Relaxed crystal structures

CaSiO3 (R-3), relaxed in r2SCAN:
{"group": "R-3", "cell": {"a": 4.913, "c": 15.089}, "sites": [["Ca", "6c", 0, 0, 0.3659], ["Si", "6c", 0, 0, 0.1617], ["O", "18f", 0.3277, 0.0638, 0.2341]]}

CaSiO3 (P21/m), relaxed in r2SCAN:
{"group": "P2_1/m", "cell": {"a": 5.529, "b": 3.681, "c": 6.551, "beta": 111.13}, "sites": [["Ca", "2e", 0.023, 0.25, 0.272], ["Si", "2e", 0.4964, 0.25, 0.8386], ["O", "2e", 0.2153, 0.25, 0.645], ["O", "2e", 0.5155, 0.25, 0.1058], ["O", "2e", 0.7767, 0.25, 0.8167]]}

MgSiO3 (R-3), no spin, relaxed in r2SCAN:
{"group": "R-3", "cell": {"a": 14.104, "c": 7.329}, "sites": [["Mg", "18f", 0.4388, 0.3895, 0.0587], ["Si", "18f", 0.1931, 0.1875, 0.0753], ["O", "18f", 0.1104, 0.1731, 0.8996], ["O", "18f", 0.3127, 0.258, 0.985], ["O", "18f", 0.1723, 0.2425, 0.2532]]}
